Relaxed structures from a DFT study of Mg substituting for Al at the (101)[010] symmetric tilt grain boundary in θ-CuAl2

They can include metastable forms and reference structures, such as a clean host or a free molecule. Learned potentials proposed many of the starting structures, and made any amorphous part.

A periodic cell (Al63Cu32Mg), relaxed in r2SCAN:
96
Lattice="12.0028 0 0 0 12.0028 0 0 0 9.5995" pbc="T T T"
Al 2.06 0.956 0
Al 5.072 2.035 0.002
Al 3.951 5.028 0
Cu 3.046 2.979 1.21
Cu 8.995 3.004 1.202
Cu 5.999 5.995 1.199
Cu 11.984 6.046 1.208
Cu 2.997 8.999 1.198
Cu 8.992 9.007 1.199
Cu 0.005 11.995 1.204
Cu 6.01 11.992 1.198
Al 3.971 0.948 2.402
Al 9.936 0.932 2.433
Al 0.969 2.049 2.409
Al 6.965 2.035 2.404
Al 5.066 3.949 2.405
Al 11.053 3.968 2.408
Al 8.048 5.048 2.397
Al 2.063 5.061 2.42
Al 3.966 6.965 2.402
Al 9.95 6.967 2.401
Al 6.954 8.043 2.399
Al 0.952 8.065 2.405
Al 5.046 9.954 2.399
Al 11.037 9.965 2.405
Al 2.047 11.049 2.398
Al 8.04 11.038 2.404
Cu 0.004 0.013 3.599
Cu 3.017 3.001 3.601
Cu 9.017 3.006 3.598
Cu 0.002 6.015 3.6
Cu 6.005 6.001 3.601
Cu 3.002 9.007 3.599
Cu 9 8.999 3.599
Cu 6.002 11.999 3.599
Al 2.055 0.959 4.799
Al 8.049 0.957 4.797
Al 5.061 2.043 4.8
Al 11.065 2.063 4.798
Al 0.977 3.975 4.8
Al 6.965 3.955 4.797
Al 3.963 5.048 4.799
Al 9.962 5.056 4.797
Al 2.048 6.963 4.798
Al 8.047 6.959 4.799
Al 5.051 8.049 4.798
Al 11.048 8.058 4.798
Al 0.956 9.965 4.797
Al 6.957 9.956 4.797
Al 3.96 11.049 4.798
Al 9.957 11.05 4.798
Cu 0.006 0.012 5.997
Cu 3.015 3.002 5.998
Cu 9.015 3.006 5.996
Cu 0.003 6.015 5.996
Cu 6.007 6 5.996
Cu 3.001 9.007 5.996
Cu 8.999 9.001 5.997
Cu 6.003 11.998 5.996
Al 3.969 0.946 7.193
Al 9.934 0.931 7.16
Al 0.968 2.048 7.19
Al 6.965 2.036 7.189
Al 5.066 3.951 7.191
Al 11.053 3.967 7.187
Al 8.048 5.047 7.2
Al 2.064 5.065 7.18
Al 3.968 6.968 7.193
Al 9.95 6.968 7.194
Al 6.954 8.043 7.198
Al 0.952 8.063 7.191
Al 5.046 9.953 7.197
Al 11.039 9.964 7.191
Al 2.047 11.049 7.199
Al 8.038 11.038 7.192
Cu 3.048 2.979 8.389
Cu 8.996 3.004 8.391
Cu 5.997 5.996 8.398
Cu 11.982 6.045 8.387
Cu 2.998 8.998 8.397
Cu 8.994 9.007 8.397
Cu 0.004 11.994 8.392
Cu 6.007 11.994 8.397
Al 8.04 0.954 9.597
Al 10.892 1.887 9.597
Mg 0.907 3.906 9.598
Al 6.96 3.958 9.597
Al 9.961 5.061 9.595
Al 2.029 6.95 9.597
Al 8.038 6.959 9.598
Al 5.042 8.04 9.597
Al 11.038 8.068 9.596
Al 6.95 9.95 9.597
Al 0.959 9.959 9.597
Al 3.961 11.039 9.597
Al 9.956 11.04 9.598

A periodic cell (Al111Cu56Mg), relaxed in r2SCAN with the first 28 atoms held:
168
Lattice="9.0021 -3.8423 0 6.0014 7.6847 0 0 0 26.5595" pbc="T T T"
Cu 6.043 -1.487 0
Al 4.078 0.1 0
Al 10.079 0.101 0
Al 1.006 0.968 0
Al 7.007 0.969 0
Cu 3.042 2.355 0
Cu 9.043 2.356 0
Al 7.079 3.943 0
Al 13.08 3.943 0
Al 4.006 4.811 0
Al 10.007 4.811 0
Cu 6.042 6.198 0
Al 8.067 -1.391 1.569
Al 5.066 2.451 1.569
Al 11.068 2.452 1.569
Al 8.067 6.294 1.569
Cu 8.968 -3.787 1.955
Cu 5.968 0.055 1.955
Cu 11.969 0.055 1.955
Cu 8.968 3.897 1.955
Cu 8.968 -3.787 24.604
Cu 5.968 0.055 24.604
Cu 11.969 0.055 24.604
Cu 8.968 3.897 24.604
Al 8.067 -1.391 24.991
Al 5.066 2.451 24.991
Al 11.068 2.452 24.991
Al 8.067 6.294 24.991
Al 2.099 1.59 2.366
Al 8.101 1.59 2.367
Al 5.1 5.432 2.367
Al 11.102 5.433 2.367
Al 3.968 0.084 3.503
Al 9.969 0.082 3.502
Al 6.968 3.926 3.503
Al 12.969 3.926 3.504
Cu 9.002 -2.251 3.81
Cu 6.001 1.592 3.811
Cu 12.002 1.592 3.811
Cu 9.002 5.436 3.809
Al 6.956 -0.756 4.173
Al 3.959 3.089 4.175
Al 9.959 3.09 4.176
Al 6.958 6.93 4.176
Al 2.049 1.592 5.36
Al 8.047 1.592 5.359
Al 5.047 5.436 5.365
Al 11.049 5.433 5.366
Cu 3.005 -0.754 5.696
Cu 9.004 -0.757 5.695
Cu 6.004 3.089 5.699
Cu 12.005 3.089 5.698
Al 8.053 -3.098 6.038
Al 5.058 0.744 6.038
Al 11.056 0.743 6.036
Al 8.049 4.593 6.033
Al 6.96 -0.754 7.232
Al 3.965 3.092 7.234
Al 9.959 3.102 7.223
Al 6.965 6.936 7.236
Cu 3.018 0.747 7.571
Cu 9.017 0.754 7.563
Cu 6.008 4.6 7.573
Cu 12.013 4.588 7.581
Al 3.973 -1.598 7.907
Al 9.976 -1.603 7.899
Al 12.97 2.247 7.903
Al 6.966 2.252 7.903
Al 8.057 -3.089 9.107
Al 5.072 0.734 9.102
Al 11.069 0.736 9.093
Al 8.05 4.609 9.092
Cu 9.007 2.272 9.427
Cu 6.016 -1.608 9.475
Cu 3.035 2.233 9.458
Cu 5.998 6.096 9.465
Al 8.059 -0.109 9.731
Al 2.045 -0.09 9.765
Al 5.076 3.738 9.769
Al 11.035 3.744 9.781
Al 3.916 -1.584 10.917
Al 9.941 -1.611 10.899
Al 6.952 2.226 10.909
Al 12.906 2.22 10.931
Cu 6.077 -0.073 11.337
Cu 3.107 3.738 11.335
Cu 9.013 3.816 11.314
Cu 6.047 7.626 11.333
Al 6.949 -2.463 11.729
Al 3.969 1.356 11.71
Al 6.951 5.263 11.706
Mg 9.859 1.321 11.759
Cu 8.97 -2.364 13.293
Al 5.035 -0.995 13.292
Al 11.044 -1.007 13.285
Al 1.93 -0.103 13.325
Cu 5.979 1.448 13.296
Cu 12.012 1.452 13.313
Al 14.009 2.879 13.294
Al 7.897 2.991 13.291
Al 4.96 3.715 13.325
Al 10.948 3.728 13.348
Cu 8.984 5.335 13.289
Al 7.921 -0.142 13.576
Al 9.948 1.378 14.845
Al 6.927 -2.502 14.886
Al 3.937 1.355 14.879
Al 6.956 5.244 14.879
Cu 6.01 -0.077 15.284
Cu 3.055 3.757 15.26
Cu 9.038 3.784 15.256
Cu 6.043 7.614 15.261
Al 9.928 -1.61 15.649
Al 3.915 -1.602 15.661
Al 6.918 2.232 15.659
Al 12.924 2.229 15.66
Al 2.045 -0.096 16.799
Al 8.049 -0.109 16.786
Al 5.055 3.737 16.801
Al 11.049 3.74 16.792
Cu 6.01 -1.613 17.126
Cu 3.014 2.235 17.118
Cu 9.016 2.233 17.092
Cu 6.011 6.078 17.114
Al 8.053 -3.103 17.474
Al 5.053 0.74 17.491
Al 11.052 0.737 17.461
Al 8.052 4.583 17.476
Al 3.963 -1.61 18.668
Al 9.97 -1.604 18.661
Al 6.972 2.241 18.66
Al 12.967 2.235 18.661
Cu 3.006 0.739 18.996
Cu 9.008 0.74 18.982
Cu 6.007 4.583 18.994
Cu 12.008 4.578 18.998
Al 6.962 -0.759 19.336
Al 3.964 3.082 19.338
Al 9.963 3.081 19.327
Al 6.964 6.925 19.334
Al 8.049 -3.106 20.527
Al 5.048 0.739 20.528
Al 11.047 0.738 20.523
Al 8.052 4.578 20.523
Cu 3.001 -0.762 20.869
Cu 9.004 -0.761 20.863
Cu 6.004 3.082 20.869
Cu 12.004 3.078 20.868
Al 2.044 1.585 21.201
Al 8.047 1.585 21.194
Al 5.047 5.427 21.201
Al 11.046 5.425 21.202
Al 6.961 -0.758 22.387
Al 3.961 3.083 22.389
Al 9.96 3.081 22.388
Al 6.959 6.925 22.389
Cu 8.999 -2.255 22.75
Cu 6.001 1.587 22.751
Cu 12.001 1.586 22.75
Cu 9 5.428 22.751
Al 3.965 0.079 23.061
Al 9.966 0.079 23.059
Al 6.964 3.923 23.063
Al 12.966 3.921 23.064
Al 2.1 1.585 24.195
Al 8.101 1.586 24.195
Al 5.1 5.428 24.197
Al 11.101 5.428 24.196

A periodic cell (Al111Cu56Mg), relaxed in r2SCAN with the first 28 atoms held:
168
Lattice="9.0021 -3.8423 0 6.0014 7.6847 0 0 0 26.5595" pbc="T T T"
Cu 6.043 -1.487 0
Al 4.078 0.1 0
Al 10.079 0.101 0
Al 1.006 0.968 0
Al 7.007 0.969 0
Cu 3.042 2.355 0
Cu 9.043 2.356 0
Al 7.079 3.943 0
Al 13.08 3.943 0
Al 4.006 4.811 0
Al 10.007 4.811 0
Cu 6.042 6.198 0
Al 8.067 -1.391 1.569
Al 5.066 2.451 1.569
Al 11.068 2.452 1.569
Al 8.067 6.294 1.569
Cu 8.968 -3.787 1.955
Cu 5.968 0.055 1.955
Cu 11.969 0.055 1.955
Cu 8.968 3.897 1.955
Cu 8.968 -3.787 24.604
Cu 5.968 0.055 24.604
Cu 11.969 0.055 24.604
Cu 8.968 3.897 24.604
Al 8.067 -1.391 24.991
Al 5.066 2.451 24.991
Al 11.068 2.452 24.991
Al 8.067 6.294 24.991
Al 2.099 1.589 2.368
Al 8.101 1.588 2.367
Al 5.099 5.431 2.367
Al 11.102 5.43 2.368
Al 3.966 0.082 3.507
Al 9.967 0.081 3.507
Al 6.967 3.924 3.505
Al 12.969 3.922 3.507
Cu 9.001 -2.252 3.813
Cu 6.001 1.588 3.813
Cu 12.001 1.588 3.812
Cu 9.001 5.433 3.811
Al 6.958 -0.758 4.176
Al 3.957 3.085 4.175
Al 9.958 3.085 4.176
Al 6.957 6.927 4.176
Al 2.046 1.592 5.368
Al 8.049 1.588 5.369
Al 5.048 5.431 5.365
Al 11.048 5.433 5.364
Cu 3 -0.756 5.7
Cu 9.003 -0.759 5.703
Cu 6.003 3.082 5.699
Cu 12.003 3.082 5.7
Al 8.05 -3.102 6.04
Al 5.052 0.74 6.045
Al 11.053 0.74 6.04
Al 8.053 4.584 6.037
Al 6.962 -0.754 7.238
Al 3.96 3.088 7.239
Al 9.96 3.088 7.235
Al 6.958 6.931 7.23
Cu 9.009 0.744 7.581
Cu 3.005 0.751 7.578
Cu 6.011 4.584 7.574
Cu 12.009 4.588 7.573
Al 3.963 -1.598 7.903
Al 9.961 -1.6 7.917
Al 6.966 2.238 7.912
Al 12.968 2.24 7.906
Al 8.055 -3.11 9.099
Al 5.045 0.749 9.1
Al 11.061 0.746 9.101
Al 8.065 4.582 9.092
Cu 6.011 -1.605 9.459
Cu 3.003 2.247 9.472
Cu 9.014 2.239 9.464
Cu 6.02 6.071 9.456
Al 2.045 -0.092 9.763
Al 8.043 -0.099 9.78
Al 5.06 3.737 9.772
Al 11.055 3.749 9.77
Al 3.913 -1.592 10.916
Al 9.906 -1.604 10.933
Al 6.923 2.224 10.934
Al 12.933 2.248 10.916
Cu 6.008 -0.069 11.303
Cu 3.068 3.78 11.326
Cu 9.059 3.79 11.31
Cu 6.064 7.594 11.312
Al 6.962 -2.491 11.703
Al 3.938 1.385 11.723
Al 10.052 1.475 11.691
Al 6.979 5.204 11.693
Cu 9.024 -2.457 13.284
Al 5.064 -1.013 13.284
Al 10.987 -0.932 13.283
Al 1.987 -0.142 13.294
Mg 8.015 -0.099 13.286
Cu 5.953 1.487 13.284
Cu 12.03 1.489 13.286
Al 14.105 2.793 13.283
Al 8.051 2.861 13.282
Al 4.949 3.726 13.297
Al 10.974 3.742 13.294
Cu 9.004 5.299 13.285
Al 3.939 1.382 14.848
Al 6.965 -2.493 14.867
Al 10.049 1.469 14.878
Al 6.976 5.199 14.874
Cu 3.065 3.779 15.245
Cu 6.007 -0.069 15.269
Cu 9.057 3.788 15.259
Cu 6.062 7.595 15.258
Al 3.914 -1.591 15.65
Al 9.908 -1.602 15.631
Al 6.925 2.226 15.63
Al 12.934 2.25 15.649
Al 2.046 -0.091 16.799
Al 8.045 -0.101 16.782
Al 5.061 3.737 16.79
Al 11.057 3.748 16.793
Cu 6.012 -1.606 17.108
Cu 3.004 2.247 17.096
Cu 9.015 2.239 17.103
Cu 6.021 6.071 17.11
Al 8.054 -3.109 17.469
Al 5.042 0.747 17.47
Al 11.058 0.744 17.466
Al 8.063 4.582 17.475
Al 3.967 -1.598 18.664
Al 9.964 -1.599 18.65
Al 6.968 2.24 18.654
Al 12.971 2.24 18.66
Cu 3.004 0.749 18.985
Cu 9.008 0.743 18.983
Cu 6.011 4.583 18.989
Cu 12.008 4.586 18.991
Al 6.964 -0.756 19.327
Al 3.963 3.087 19.326
Al 9.963 3.087 19.331
Al 6.96 6.931 19.334
Al 8.046 -3.1 20.523
Al 5.049 0.74 20.517
Al 11.048 0.74 20.523
Al 8.05 4.584 20.526
Cu 3 -0.755 20.865
Cu 9.003 -0.758 20.862
Cu 6.003 3.083 20.865
Cu 12.003 3.082 20.865
Al 2.042 1.59 21.194
Al 8.045 1.587 21.193
Al 5.045 5.428 21.197
Al 11.045 5.43 21.198
Al 6.96 -0.757 22.385
Al 3.96 3.085 22.387
Al 9.96 3.084 22.386
Al 6.959 6.927 22.386
Cu 8.999 -2.253 22.749
Cu 5.999 1.587 22.747
Cu 12 1.588 22.75
Cu 9 5.432 22.75
Al 3.964 0.082 23.059
Al 9.965 0.081 23.059
Al 6.966 3.922 23.06
Al 12.967 3.921 23.059
Al 2.097 1.588 24.195
Al 8.099 1.587 24.195
Al 5.1 5.427 24.194
Al 11.101 5.429 24.195

A periodic cell (Al111Cu56Mg), relaxed in r2SCAN with the first 28 atoms held:
168
Lattice="9.0021 -3.8423 0 6.0014 7.6847 0 0 0 26.5595" pbc="T T T"
Cu 6.043 -1.487 0
Al 4.078 0.1 0
Al 10.079 0.101 0
Al 1.006 0.968 0
Al 7.007 0.969 0
Cu 3.042 2.355 0
Cu 9.043 2.356 0
Al 7.079 3.943 0
Al 13.08 3.943 0
Al 4.006 4.811 0
Al 10.007 4.811 0
Cu 6.042 6.198 0
Al 8.067 -1.391 1.569
Al 5.066 2.451 1.569
Al 11.068 2.452 1.569
Al 8.067 6.294 1.569
Cu 8.968 -3.787 1.955
Cu 5.968 0.055 1.955
Cu 11.969 0.055 1.955
Cu 8.968 3.897 1.955
Cu 8.968 -3.787 24.604
Cu 5.968 0.055 24.604
Cu 11.969 0.055 24.604
Cu 8.968 3.897 24.604
Al 8.067 -1.391 24.991
Al 5.066 2.451 24.991
Al 11.068 2.452 24.991
Al 8.067 6.294 24.991
Al 2.099 1.589 2.366
Al 8.103 1.588 2.367
Al 5.1 5.434 2.365
Al 11.103 5.43 2.365
Al 3.969 0.081 3.503
Al 9.971 0.082 3.509
Al 6.968 3.927 3.501
Al 12.969 3.926 3.507
Cu 9.004 -2.255 3.814
Cu 6.002 1.594 3.805
Cu 12.006 1.592 3.813
Cu 9.004 5.432 3.808
Al 6.96 -0.757 4.171
Al 3.959 3.087 4.175
Al 9.962 3.086 4.173
Al 6.962 6.926 4.174
Al 2.053 1.59 5.364
Al 8.05 1.59 5.353
Al 5.05 5.431 5.366
Al 11.05 5.43 5.362
Cu 3.003 -0.758 5.695
Cu 9.008 -0.759 5.701
Cu 6.008 3.085 5.697
Cu 12.01 3.084 5.704
Al 8.06 -3.1 6.047
Al 5.045 0.746 6.022
Al 11.061 0.741 6.039
Al 8.061 4.584 6.034
Al 6.934 -0.755 7.18
Al 3.969 3.09 7.231
Al 9.969 3.094 7.239
Al 6.972 6.925 7.234
Cu 3.017 0.746 7.576
Cu 9.024 0.762 7.558
Cu 6.019 4.588 7.574
Cu 12.014 4.59 7.582
Al 3.96 -1.6 7.906
Al 9.975 -1.603 7.897
Al 12.969 2.238 7.912
Al 6.973 2.252 7.898
Al 8.059 -3.108 9.097
Al 11.064 0.748 9.114
Al 5.056 0.75 9.097
Al 8.051 4.597 9.116
Cu 6.003 -1.608 9.467
Cu 3.041 2.252 9.455
Cu 9.013 2.26 9.469
Cu 6.013 6.086 9.459
Al 7.853 0.062 9.635
Al 2.049 -0.106 9.772
Al 11.055 3.742 9.781
Al 5.037 3.773 9.768
Al 3.921 -1.615 10.925
Mg 9.82 -1.527 10.907
Al 12.925 2.238 10.935
Al 6.882 2.293 10.941
Cu 6.041 -0.064 11.335
Cu 3.063 3.792 11.347
Cu 9.05 3.774 11.34
Cu 6.02 7.576 11.34
Al 6.928 -2.489 11.736
Al 3.931 1.398 11.709
Al 9.982 1.422 11.74
Al 6.933 5.21 11.725
Cu 8.951 -2.386 13.328
Al 4.993 -0.965 13.29
Al 11.02 -0.991 13.304
Al 1.914 -0.103 13.258
Al 7.955 -0.117 13.305
Cu 5.973 1.469 13.287
Cu 11.977 1.476 13.32
Al 8.028 2.841 13.295
Al 14.012 2.85 13.311
Al 4.938 3.728 13.324
Al 10.931 3.735 13.327
Cu 8.964 5.324 13.292
Al 6.935 -2.47 14.874
Al 3.941 1.369 14.867
Al 9.941 1.373 14.877
Al 6.94 5.217 14.864
Cu 6.04 -0.065 15.251
Cu 3.039 3.77 15.265
Cu 9.038 3.779 15.253
Cu 6.041 7.611 15.269
Al 3.912 -1.599 15.655
Al 9.904 -1.601 15.667
Al 6.907 2.248 15.656
Al 12.911 2.238 15.673
Al 2.044 -0.099 16.804
Al 8.04 -0.089 16.799
Al 5.043 3.745 16.803
Al 11.042 3.751 16.797
Cu 6.01 -1.599 17.107
Cu 3.004 2.239 17.113
Cu 9.008 2.243 17.109
Cu 6.009 6.081 17.115
Al 8.048 -3.098 17.478
Al 5.045 0.746 17.47
Al 11.048 0.745 17.478
Al 8.048 4.587 17.474
Al 3.963 -1.599 18.66
Al 9.964 -1.599 18.664
Al 6.962 2.241 18.661
Al 12.964 2.242 18.665
Cu 3.004 0.744 18.995
Cu 9.004 0.748 18.994
Cu 6.005 4.586 18.994
Cu 12.005 4.59 18.991
Al 6.96 -0.752 19.335
Al 3.96 3.086 19.337
Al 9.959 3.09 19.335
Al 6.959 6.928 19.339
Al 8.045 -3.099 20.525
Al 5.046 0.742 20.526
Al 11.046 0.743 20.526
Al 8.046 4.583 20.527
Cu 3 -0.758 20.87
Cu 9.002 -0.757 20.869
Cu 6.001 3.084 20.869
Cu 12.002 3.086 20.867
Al 2.042 1.589 21.201
Al 8.044 1.589 21.199
Al 5.042 5.43 21.199
Al 11.045 5.431 21.199
Al 6.959 -0.758 22.389
Al 3.959 3.085 22.388
Al 9.96 3.085 22.387
Al 6.959 6.928 22.388
Cu 8.999 -2.254 22.751
Cu 5.998 1.588 22.752
Cu 12 1.589 22.75
Cu 8.999 5.431 22.752
Al 3.964 0.08 23.063
Al 9.965 0.081 23.063
Al 6.964 3.923 23.062
Al 12.965 3.923 23.061
Al 2.098 1.586 24.196
Al 8.1 1.587 24.195
Al 5.099 5.429 24.195
Al 11.101 5.429 24.197

A periodic cell (Al111Cu56Mg), relaxed in r2SCAN with the first 28 atoms held:
168
Lattice="9.0021 -3.8423 0 6.0014 7.6847 0 0 0 26.5595" pbc="T T T"
Cu 6.043 -1.487 0
Al 4.078 0.1 0
Al 10.079 0.101 0
Al 1.006 0.968 0
Al 7.007 0.969 0
Cu 3.042 2.355 0
Cu 9.043 2.356 0
Al 7.079 3.943 0
Al 13.08 3.943 0
Al 4.006 4.811 0
Al 10.007 4.811 0
Cu 6.042 6.198 0
Al 8.067 -1.391 1.569
Al 5.066 2.451 1.569
Al 11.068 2.452 1.569
Al 8.067 6.294 1.569
Cu 8.968 -3.787 1.955
Cu 5.968 0.055 1.955
Cu 11.969 0.055 1.955
Cu 8.968 3.897 1.955
Cu 8.968 -3.787 24.604
Cu 5.968 0.055 24.604
Cu 11.969 0.055 24.604
Cu 8.968 3.897 24.604
Al 8.067 -1.391 24.991
Al 5.066 2.451 24.991
Al 11.068 2.452 24.991
Al 8.067 6.294 24.991
Al 2.103 1.588 2.366
Al 8.101 1.59 2.368
Al 5.103 5.431 2.368
Al 11.102 5.431 2.367
Al 3.968 0.082 3.508
Al 9.971 0.081 3.502
Al 6.97 3.923 3.508
Al 12.971 3.924 3.5
Cu 9.005 -2.251 3.807
Cu 6.002 1.591 3.812
Cu 12.006 1.588 3.811
Cu 9.003 5.434 3.812
Al 6.959 -0.756 4.177
Al 3.959 3.083 4.178
Al 9.966 3.089 4.168
Al 6.96 6.928 4.171
Al 2.05 1.589 5.366
Al 8.058 1.593 5.358
Al 5.052 5.426 5.368
Al 11.048 5.43 5.367
Cu 2.997 -0.758 5.702
Cu 9.01 -0.759 5.697
Cu 6.011 3.08 5.706
Cu 12.014 3.083 5.695
Al 8.053 -3.1 6.027
Al 5.045 0.744 6.033
Al 11.067 0.739 6.034
Al 8.057 4.583 6.041
Al 6.951 -0.756 7.213
Al 3.967 3.083 7.239
Al 9.974 3.093 7.23
Al 6.955 6.936 7.239
Cu 3.016 0.742 7.583
Cu 9.038 0.765 7.551
Cu 6.016 4.584 7.58
Cu 12.02 4.586 7.573
Al 3.96 -1.613 7.907
Al 9.977 -1.604 7.909
Al 6.984 2.229 7.917
Al 12.964 2.234 7.911
Al 8.057 -3.099 9.11
Al 5.077 0.723 9.112
Al 11.049 0.744 9.112
Al 8.05 4.59 9.117
Cu 5.979 -1.633 9.473
Cu 3.043 2.229 9.466
Cu 9.024 2.273 9.46
Cu 6.002 6.086 9.465
Al 2.073 -0.153 9.76
Mg 8.097 -0.142 9.833
Al 11.039 3.745 9.775
Al 5.035 3.761 9.769
Al 3.915 -1.628 10.938
Al 12.906 2.237 10.917
Al 6.891 2.254 10.934
Al 10.075 -1.757 10.996
Cu 5.982 -0.073 11.35
Cu 3.045 3.77 11.342
Cu 9.031 3.773 11.346
Cu 6.042 7.581 11.341
Al 6.922 -2.462 11.716
Al 3.919 1.376 11.739
Al 9.953 1.423 11.729
Al 6.925 5.206 11.726
Al 7.915 -0.103 13.242
Cu 8.95 -2.367 13.293
Al 4.961 -0.966 13.309
Al 10.961 -0.923 13.319
Al 1.914 -0.104 13.316
Cu 5.944 1.477 13.303
Cu 11.957 1.478 13.294
Al 7.968 2.886 13.3
Al 13.979 2.875 13.294
Al 4.921 3.734 13.332
Al 10.916 3.738 13.319
Cu 8.943 5.318 13.304
Al 6.929 -2.459 14.855
Al 3.912 1.371 14.871
Al 9.915 1.373 14.86
Al 6.915 5.21 14.869
Cu 6.033 -0.064 15.252
Cu 3.031 3.785 15.266
Cu 9.031 3.774 15.256
Cu 6.032 7.616 15.251
Al 3.9 -1.604 15.673
Al 9.902 -1.604 15.67
Al 6.897 2.242 15.668
Al 12.904 2.25 15.665
Al 2.036 -0.093 16.801
Al 8.037 -0.096 16.799
Al 5.034 3.754 16.801
Al 11.037 3.751 16.798
Cu 6.004 -1.6 17.106
Cu 3.002 2.244 17.112
Cu 9.002 2.24 17.108
Cu 6.003 6.087 17.109
Al 8.041 -3.095 17.468
Al 5.039 0.746 17.471
Al 11.043 0.75 17.475
Al 8.041 4.586 17.472
Al 3.958 -1.6 18.662
Al 9.958 -1.6 18.662
Al 6.958 2.243 18.661
Al 12.962 2.244 18.663
Cu 2.999 0.746 18.994
Cu 8.999 0.746 18.991
Cu 6.001 4.59 18.992
Cu 12.002 4.589 18.991
Al 6.955 -0.754 19.334
Al 3.955 3.089 19.336
Al 9.956 3.089 19.334
Al 6.956 6.931 19.336
Al 8.041 -3.099 20.526
Al 5.042 0.743 20.525
Al 11.042 0.744 20.524
Al 8.044 4.584 20.525
Cu 2.997 -0.758 20.868
Cu 8.998 -0.756 20.868
Cu 5.998 3.085 20.867
Cu 11.998 3.086 20.868
Al 2.038 1.589 21.198
Al 8.041 1.59 21.198
Al 5.039 5.43 21.198
Al 11.041 5.43 21.199
Al 6.956 -0.757 22.387
Al 3.957 3.084 22.388
Al 9.957 3.085 22.388
Al 6.956 6.927 22.387
Cu 8.997 -2.254 22.75
Cu 5.996 1.588 22.75
Cu 11.997 1.588 22.75
Cu 8.997 5.431 22.751
Al 3.962 0.081 23.062
Al 9.963 0.08 23.062
Al 6.963 3.922 23.06
Al 12.963 3.922 23.062
Al 2.096 1.587 24.197
Al 8.098 1.587 24.195
Al 5.098 5.429 24.195
Al 11.099 5.429 24.196
